Relaxed point defects in AgCu9Be5Si5Te20 (I-4)

Each is one defect in a periodic cell, named by the atoms that it adds and removes. Nearby atoms may have rearranged, and its site needn't be the most stable one. Unless it was free, the lattice is the bulk crystal's, which may come from another functional.

One interstitial H atom (Ag2Be10Cu18HSi10Te40, charge +1), loosely relaxed in HSE06:
81
Lattice="0 0 11.4958 13.1834 0 0 0 13.1834 0" pbc="T T T"
Cu 10.514 7.911 0.001
Si 1.32 9.185 0.006
Si 9.194 11.861 0.002
Ag 13.18 13.152 0.003
Te 0.575 4.791 1.364
Te 5.903 2.021 1.476
Te 9.952 3.223 1.474
Te 4.7 5.854 1.51
Te 8.499 7.321 1.485
Te 12.57 8.453 1.473
Te 3.23 9.941 1.472
Te 7.282 11.129 1.472
Te 2.145 0.611 1.556
Te 11.051 12.519 1.568
H 0.126 3.154 2.012
Be 5.282 3.913 2.843
Cu 9.239 5.288 2.843
Be 10.538 1.298 2.879
Cu 1.35 2.676 2.944
Cu 3.938 7.893 2.853
Be 7.93 9.248 2.858
Cu 11.887 10.476 2.898
Be 2.676 11.839 2.9
Cu 6.598 13.168 2.875
Be 13.161 6.622 2.97
Te 7.222 4.441 4.177
Te 5.971 8.725 4.18
Te 0.74 11.251 4.249
Te 8.646 0.681 4.266
Te 12.446 1.895 4.284
Te 3.374 3.374 4.288
Te 11.249 5.968 4.277
Te 1.922 7.2 4.267
Te 9.83 9.81 4.274
Te 4.557 12.483 4.274
Si 7.9 2.586 5.739
Cu 11.856 3.941 5.748
Ag 6.57 6.577 5.736
Cu 1.319 9.233 5.747
Cu 9.235 11.852 5.75
Cu 3.94 1.302 5.75
Si 2.6 5.281 5.771
Si 10.568 7.905 5.764
Si 5.281 10.562 5.75
Si 0.021 13.146 5.76
Te 1.926 0.71 7.244
Te 5.978 1.883 7.226
Te 9.814 3.338 7.212
Te 0.682 4.538 7.226
Te 12.494 8.626 7.225
Te 3.361 9.806 7.223
Te 7.206 11.264 7.234
Te 11.271 12.436 7.23
Te 4.453 5.942 7.326
Te 8.707 7.215 7.303
Cu 10.519 1.284 8.592
Be 1.338 2.647 8.591
Cu 5.306 3.902 8.637
Be 9.226 5.248 8.601
Cu 0.005 6.588 8.618
Be 3.935 7.902 8.641
Cu 7.892 9.247 8.645
Be 11.858 10.511 8.609
Cu 2.681 11.862 8.608
Be 6.602 13.168 8.621
Te 12.562 2.111 9.918
Te 0.637 11.023 9.924
Te 8.508 0.603 10.005
Te 3.247 3.194 9.999
Te 7.329 4.663 10.007
Te 11.107 5.932 9.967
Te 2.038 7.256 10.041
Te 5.857 8.495 10
Te 9.951 9.954 10.022
Te 4.696 12.552 10.013
Si 11.763 3.976 11.382
Si 3.999 1.292 11.49
Cu 7.906 2.627 11.486
Cu 2.749 5.236 11.469
Si 6.595 6.582 11.484
Cu 5.276 10.514 11.491

One interstitial H atom (Ag2Be10Cu18HSi10Te40, atomic moments summing to 0.6 μB), relaxed in HSE06:
81
Lattice="0 0 11.4958 13.1834 0 0 0 13.1834 0" pbc="T T T"
Ag 0.008 0.021 0.007
Cu 7.953 2.664 0.002
Si 11.906 3.989 0.033
Si 6.604 6.586 0.006
Cu 10.549 7.907 0.01
Si 9.204 11.881 0.012
Te 2.223 0.546 1.543
Te 5.936 2.038 1.469
Te 9.984 3.244 1.503
Te 0.648 4.836 1.453
Te 4.704 5.847 1.508
Te 8.515 7.328 1.492
Te 12.569 8.541 1.493
Te 3.246 9.921 1.477
Te 7.288 11.137 1.477
H 13.038 2.204 1.604
Te 11.047 12.581 1.574
Cu 1.039 2.588 2.614
Be 10.52 1.335 2.923
Be 5.223 3.885 2.862
Cu 9.229 5.292 2.866
Be 13.178 6.663 2.905
Cu 3.95 7.878 2.866
Be 7.943 9.255 2.863
Cu 11.887 10.563 2.902
Be 2.708 11.804 2.92
Cu 6.594 13.178 2.876
Te 3.223 3.332 4.182
Te 7.185 4.435 4.179
Te 5.985 8.733 4.19
Te 8.626 0.687 4.288
Te 12.415 1.91 4.336
Te 11.268 5.995 4.265
Te 1.918 7.224 4.274
Te 9.842 9.828 4.279
Te 0.744 11.282 4.27
Te 4.565 12.496 4.292
Cu 3.896 1.353 5.725
Si 2.586 5.254 5.722
Si 7.891 2.604 5.753
Cu 11.851 3.984 5.767
Ag 6.599 6.584 5.751
Si 10.581 7.912 5.764
Cu 1.319 9.256 5.755
Si 5.296 10.575 5.757
Cu 9.254 11.865 5.761
Si 0.008 13.178 5.786
Te 5.957 1.897 7.217
Te 9.809 3.354 7.228
Te 0.694 4.548 7.235
Te 12.498 8.632 7.239
Te 3.378 9.819 7.222
Te 7.222 11.27 7.241
Te 1.924 0.729 7.262
Te 4.443 5.93 7.29
Te 8.732 7.216 7.321
Te 11.277 12.434 7.262
Be 6.612 0.002 8.609
Cu 10.54 1.303 8.606
Be 1.351 2.664 8.619
Cu 5.302 3.915 8.644
Be 9.266 5.26 8.649
Cu 13.181 6.588 8.633
Be 3.944 7.905 8.617
Be 11.864 10.512 8.631
Cu 2.687 11.874 8.609
Cu 7.902 9.25 8.652
Te 12.572 2.157 9.935
Te 0.644 11.053 9.935
Te 8.513 0.622 10.008
Te 3.256 3.222 10.035
Te 7.336 4.678 10.01
Te 11.145 5.891 10.033
Te 2.054 7.288 10.009
Te 5.864 8.489 9.999
Te 9.954 9.958 10.044
Te 4.722 12.554 9.999
Si 4.04 1.293 11.484
Cu 2.722 5.296 11.482
Si 1.323 9.197 11.494
Cu 5.282 10.516 11.49

One interstitial H atom (Ag2Be10Cu18HSi10Te40, charge -1), loosely relaxed in HSE06:
81
Lattice="0 0 11.4958 13.1834 0 0 0 13.1834 0" pbc="T T T"
Si 3.99 1.299 0.01
Cu 7.885 2.658 0.002
Cu 2.667 5.252 0.006
Si 6.596 6.583 0.019
Cu 10.506 7.876 0.016
Si 1.325 9.174 0.008
Si 9.208 11.879 0.036
Ag 13.178 13.164 0.018
Te 9.94 3.251 1.444
Te 5.899 2.029 1.498
Te 0.625 4.682 1.487
Te 4.69 5.831 1.503
Te 8.498 7.318 1.524
Te 12.575 8.44 1.46
Te 3.253 9.919 1.475
Te 7.288 11.134 1.495
Te 2.154 0.602 1.582
Te 11.048 12.549 1.614
Be 10.571 1.406 2.894
Cu 1.367 2.677 2.883
Be 5.284 3.916 2.889
Cu 9.279 5.285 2.868
Be 0.025 6.577 2.882
Cu 3.965 7.876 2.866
Be 7.949 9.265 2.892
Cu 11.944 10.456 2.872
Be 2.723 11.829 2.901
Cu 6.632 13.182 2.906
Te 12.477 2.039 4.216
Te 7.25 4.432 4.201
Te 5.984 8.73 4.209
Te 0.826 11.173 4.212
Te 8.687 0.691 4.3
Te 3.391 3.35 4.306
Te 11.291 5.996 4.276
Te 1.934 7.184 4.265
Te 9.858 9.843 4.294
Te 4.581 12.506 4.296
H 11.525 12.51 4.515
Si 12.653 12.978 5.379
Cu 3.816 1.272 5.821
Si 7.901 2.572 5.777
Cu 11.872 3.986 5.773
Si 2.606 5.258 5.762
Ag 6.597 6.569 5.762
Si 10.59 7.917 5.759
Cu 1.345 9.194 5.763
Si 5.266 10.573 5.77
Cu 9.235 11.851 5.827
Te 1.695 0.658 7.126
Te 5.942 1.876 7.228
Te 9.826 3.35 7.232
Te 12.498 8.636 7.24
Te 0.715 4.523 7.258
Te 4.455 5.948 7.326
Te 8.743 7.214 7.322
Te 3.357 9.824 7.253
Te 7.185 11.264 7.26
Te 11.203 12.418 7.397
Be 1.386 2.55 8.549
Be 9.271 5.249 8.643
Cu 0.017 6.585 8.621
Be 3.945 7.915 8.644
Cu 2.616 11.95 8.562
Be 6.574 13.173 8.642
Cu 10.506 1.323 8.668
Cu 5.293 3.903 8.651
Cu 7.9 9.243 8.657
Be 11.847 10.495 8.669
Te 12.585 2.135 9.933
Te 0.644 11.023 9.946
Te 8.473 0.61 10.038
Te 3.235 3.21 10.03
Te 7.329 4.685 10.008
Te 11.155 5.895 10.019
Te 2.062 7.266 10.027
Te 5.867 8.494 10.02
Te 4.66 12.556 10.013
Te 9.937 9.937 10.078
Si 11.889 3.974 11.493
Cu 5.28 10.537 11.493
